Relaxed structures from a DFT study of Cu on Au's site in Au (Fm-3m)

They can include metastable forms and reference structures, such as a clean host or a free molecule. Learned potentials proposed many of the starting structures, and made any amorphous part.

A periodic cell (Au215Cu), relaxed in r2SCAN:
216
Lattice="0 12.3734 12.3734 12.3734 0 12.3734 12.3734 12.3734 0" pbc="T T T"
Cu 0 0 0
Au 2.022 2.022 0
Au 4.116 4.116 0
Au 6.187 6.187 0
Au 8.258 8.258 0
Au 10.352 10.352 0
Au 2.022 0 2.022
Au 0 2.022 2.022
Au 12.373 10.352 2.022
Au 10.352 12.373 2.022
Au 4.112 2.056 2.056
Au 2.056 4.112 2.056
Au 6.183 4.123 2.061
Au 4.123 6.183 2.061
Au 8.25 6.19 2.061
Au 6.19 8.25 2.061
Au 10.317 8.261 2.056
Au 8.261 10.317 2.056
Au 4.116 0 4.116
Au 2.056 2.056 4.112
Au 6.183 2.061 4.123
Au 0 4.116 4.116
Au 4.122 4.122 4.122
Au 8.249 4.125 4.125
Au 2.061 6.183 4.123
Au 6.187 6.187 4.124
Au 10.312 6.19 4.123
Au 4.125 8.249 4.125
Au 8.252 8.252 4.122
Au 12.373 8.258 4.116
Au 6.19 10.312 4.123
Au 10.317 10.317 4.112
Au 14.43 10.317 4.112
Au 8.258 12.373 4.116
Au 12.373 12.373 4.128
Au 10.317 14.43 4.112
Au 6.187 0 6.187
Au 4.123 2.061 6.183
Au 8.25 2.061 6.19
Au 2.061 4.123 6.183
Au 6.187 4.124 6.187
Au 10.312 4.123 6.19
Au 0 6.187 6.187
Au 4.124 6.187 6.187
Au 8.25 6.187 6.187
Au 12.373 6.187 6.187
Au 6.187 8.25 6.187
Au 2.061 8.25 6.19
Au 10.312 8.25 6.183
Au 14.435 8.25 6.183
Au 4.123 10.312 6.19
Au 8.25 10.312 6.183
Au 12.373 10.31 6.184
Au 16.497 10.312 6.183
Au 6.187 12.373 6.187
Au 10.31 12.373 6.184
Au 14.437 12.373 6.184
Au 8.25 14.435 6.183
Au 12.373 14.437 6.184
Au 10.312 16.497 6.183
Au 4.125 4.125 8.249
Au 6.187 6.187 8.25
Au 8.249 8.249 8.249
Au 12.373 8.248 8.248
Au 16.498 8.249 8.249
Au 10.311 10.311 8.248
Au 14.436 10.311 8.248
Au 8.248 12.373 8.248
Au 12.373 12.373 8.248
Au 16.499 12.373 8.248
Au 10.311 14.436 8.248
Au 14.436 14.436 8.248
Au 8.249 16.498 8.249
Au 12.373 16.499 8.248
Au 8.258 0 8.258
Au 6.19 2.061 8.25
Au 10.317 2.056 8.261
Au 8.252 4.122 8.252
Au 12.373 4.116 8.258
Au 2.061 6.19 8.25
Au 10.312 6.183 8.25
Au 14.435 6.183 8.25
Au 0 8.258 8.258
Au 4.122 8.252 8.252
Au 2.056 10.317 8.261
Au 6.183 10.312 8.25
Au 18.563 10.312 8.25
Au 4.116 12.373 8.258
Au 6.183 14.435 8.25
Au 10.312 18.563 8.25
Au 8.261 2.056 10.317
Au 6.19 4.123 10.312
Au 10.317 4.112 10.317
Au 14.43 4.112 10.317
Au 4.123 6.19 10.312
Au 8.25 6.183 10.312
Au 12.373 6.184 10.31
Au 16.497 6.183 10.312
Au 10.311 8.248 10.311
Au 14.436 8.248 10.311
Au 2.056 8.261 10.317
Au 6.183 8.25 10.312
Au 18.563 8.25 10.312
Au 4.112 10.317 10.317
Au 8.248 10.311 10.311
Au 12.373 10.311 10.311
Au 16.499 10.311 10.311
Au 20.634 10.317 10.317
Au 6.184 12.373 10.31
Au 10.311 12.373 10.311
Au 14.436 12.373 10.311
Au 18.563 12.373 10.31
Au 4.112 14.43 10.317
Au 8.248 14.436 10.311
Au 12.373 14.436 10.311
Au 16.499 14.436 10.311
Au 6.183 16.497 10.312
Au 10.311 16.499 10.311
Au 14.436 16.499 10.311
Au 8.25 18.563 10.312
Au 12.373 18.563 10.31
Au 10.317 20.634 10.317
Au 10.352 0 10.352
Au 12.373 2.022 10.352
Au 0 10.352 10.352
Au 2.022 12.373 10.352
Au 10.352 2.022 12.373
Au 8.258 4.116 12.373
Au 12.373 4.128 12.373
Au 6.187 6.187 12.373
Au 10.31 6.184 12.373
Au 14.437 6.184 12.373
Au 8.248 8.248 12.373
Au 12.373 8.248 12.373
Au 16.499 8.248 12.373
Au 4.116 8.258 12.373
Au 6.184 10.31 12.373
Au 10.311 10.311 12.373
Au 14.436 10.311 12.373
Au 18.563 10.31 12.373
Au 2.022 10.352 12.373
Au 4.128 12.373 12.373
Au 8.248 12.373 12.373
Au 12.373 12.373 12.373
Au 16.499 12.373 12.373
Au 20.619 12.373 12.373
Au 6.184 14.437 12.373
Au 10.311 14.436 12.373
Au 14.436 14.436 12.373
Au 18.563 14.437 12.373
Au 8.248 16.499 12.373
Au 12.373 16.499 12.373
Au 16.499 16.499 12.373
Au 10.31 18.563 12.373
Au 14.437 18.563 12.373
Au 12.373 20.619 12.373
Au 10.317 4.112 14.43
Au 8.25 6.183 14.435
Au 12.373 6.184 14.437
Au 10.311 8.248 14.436
Au 14.436 8.248 14.436
Au 6.183 8.25 14.435
Au 4.112 10.317 14.43
Au 8.248 10.311 14.436
Au 12.373 10.311 14.436
Au 16.499 10.311 14.436
Au 6.184 12.373 14.437
Au 10.311 12.373 14.436
Au 14.436 12.373 14.436
Au 18.563 12.373 14.437
Au 8.248 14.436 14.436
Au 12.373 14.436 14.436
Au 16.499 14.436 14.436
Au 20.634 14.43 14.43
Au 10.311 16.499 14.436
Au 14.436 16.499 14.436
Au 18.563 16.497 14.435
Au 12.373 18.563 14.437
Au 16.497 18.563 14.435
Au 14.43 20.634 14.43
Au 10.312 6.183 16.497
Au 8.249 8.249 16.498
Au 12.373 8.248 16.499
Au 6.183 10.312 16.497
Au 10.311 10.311 16.499
Au 14.436 10.311 16.499
Au 8.248 12.373 16.499
Au 12.373 12.373 16.499
Au 16.499 12.373 16.499
Au 10.311 14.436 16.499
Au 14.436 14.436 16.499
Au 18.563 14.435 16.497
Au 12.373 16.499 16.499
Au 16.498 16.498 16.498
Au 20.625 16.495 16.495
Au 14.435 18.563 16.497
Au 18.56 18.56 16.497
Au 16.495 20.625 16.495
Au 10.312 8.25 18.563
Au 8.25 10.312 18.563
Au 12.373 10.31 18.563
Au 10.31 12.373 18.563
Au 14.437 12.373 18.563
Au 12.373 14.437 18.563
Au 16.497 14.435 18.563
Au 14.435 16.497 18.563
Au 18.56 16.497 18.56
Au 16.497 18.56 18.56
Au 20.623 18.56 18.56
Au 18.56 20.623 18.56
Au 10.317 10.317 20.634
Au 12.373 12.373 20.619
Au 14.43 14.43 20.634
Au 16.495 16.495 20.625
Au 18.56 18.56 20.623
Au 20.625 20.625 20.625
